Relaxed structures: LaPt3Sb

One point defect at a time was put into LaPt3Sb: Pt vacancy (9-fold site); Sb interstitial. The perfect cell has 25 atoms. Its lattice was held, and the atoms relaxed.

LaPt3Sb (I4mm), relaxed in PBEsol:
{"group": "I4mm", "cell": {"a": 4.159, "c": 11.84}, "sites": [["La", "2a", 0, 0, 0.0214], ["Pt", "2a", 0, 0, 0.5906], ["Pt", "4b", 0, 0.5, 0.2418], ["Sb", "2a", 0, 0, 0.3755]]}

A neutral Pt vacancy (9-fold site) in LaPt3Sb (I4mm), 25-atom cell, relaxed in r2SCAN:
{"group": "I4", "cell": {"a": 9.428, "c": 11.814}, "sites": [["La", "2a", 0, 0, 0.6255], ["La", "8c", 0.098, 0.7006, 0.1231], ["Pt", "4b", 0, 0.5, 0.3453], ["Pt", "8c", 0.0976, 0.193, 0.3354], ["Pt", "8c", 0.0984, 0.2, 0.8441], ["Pt", "8c", 0.101, 0.6991, 0.6912], ["Sb", "2a", 0, 0, 0.9825], ["Sb", "8c", 0.0979, 0.704, 0.4727]]}

A neutral Pt vacancy (9-fold site) in LaPt3Sb (I4mm), 25-atom cell, relaxed in PBEsol:
{"group": "I4", "cell": {"a": 9.299, "c": 11.84}, "sites": [["La", "2a", 0, 0, 0.625], ["La", "8c", 0.098, 0.7006, 0.1244], ["Pt", "4b", 0, 0.5, 0.3436], ["Pt", "8c", 0.0973, 0.1937, 0.334], ["Pt", "8c", 0.0982, 0.1988, 0.8435], ["Pt", "8c", 0.1003, 0.6997, 0.6911], ["Sb", "2a", 0, 0, 0.9861], ["Sb", "8c", 0.0984, 0.7042, 0.4737]]}

A neutral Sb interstitial in LaPt3Sb (I4mm), 25-atom cell, relaxed in r2SCAN:
26
Lattice="-2.1081 6.3242 -5.9072 -6.3242 -2.1081 -5.9072 -6.3242 -2.1081 5.9072" pbc="T T T"
Pt -8.235 4.067 -9.783
Pt -5.96 4.293 -8.252
Pt -8.772 1.975 -8.218
Pt -8.371 -0.14 -6.73
Pt -8.201 4.109 -6.588
La -6.203 2.053 -6.133
La -10.262 2.096 -5.675
Sb -3.893 4.269 -4.593
Sb -4.263 -0.151 -4.258
Sb -12.648 0.229 -4.279
Sb -8.186 -0.181 -4.194
Sb -8.072 4.279 -4.07
Pt -7.334 2.022 -3.2
Pt -10.53 -0.415 -2.974
Pt -4.169 2.047 -2.907
Pt -5.764 4.339 -2.697
Pt -8.273 -2.021 -2.328
Pt -6.002 -0.076 -2.274
Sb -9.8 1.875 -1.895
Pt -5.971 2.22 -0.864
Pt -10.412 -2.041 -0.844
La -8.138 4.305 -0.725
La -4.069 0.044 0.038
La -8.18 -0.134 0.123
Pt -6.732 0.181 2.929
Pt -8.363 -1.981 2.992

A neutral Sb interstitial in LaPt3Sb (I4mm), 25-atom cell, relaxed in PBEsol:
26
Lattice="-2.0794 6.2381 -5.9198 -6.2381 -2.0794 -5.9198 -6.2381 -2.0794 5.9198" pbc="T T T"
Pt -8.156 4.127 -9.825
Pt -8.598 1.97 -8.338
Pt -5.886 4.218 -8.243
Pt -8.302 -0.119 -6.804
Pt -8.097 4.01 -6.592
La -6.117 2.014 -6.171
La -10.15 2.06 -5.715
Sb -3.87 4.209 -4.631
Sb -8.054 -0.177 -4.27
Sb -4.233 -0.143 -4.289
Sb -12.536 0.238 -4.261
Sb -7.967 4.173 -4.083
Pt -7.135 1.965 -3.224
Pt -10.378 -0.417 -3.017
Pt -4.131 2.025 -2.888
Pt -5.675 4.309 -2.671
Pt -8.15 -1.952 -2.293
Pt -5.891 -0.074 -2.171
Sb -9.613 1.814 -1.932
Pt -10.305 -2.005 -0.865
Pt -5.921 2.218 -0.831
La -8.073 4.224 -0.738
La -4.03 0.048 0.08
La -8.075 -0.155 0.188
Pt -8.263 -1.965 2.994
Pt -6.515 0.14 3.007
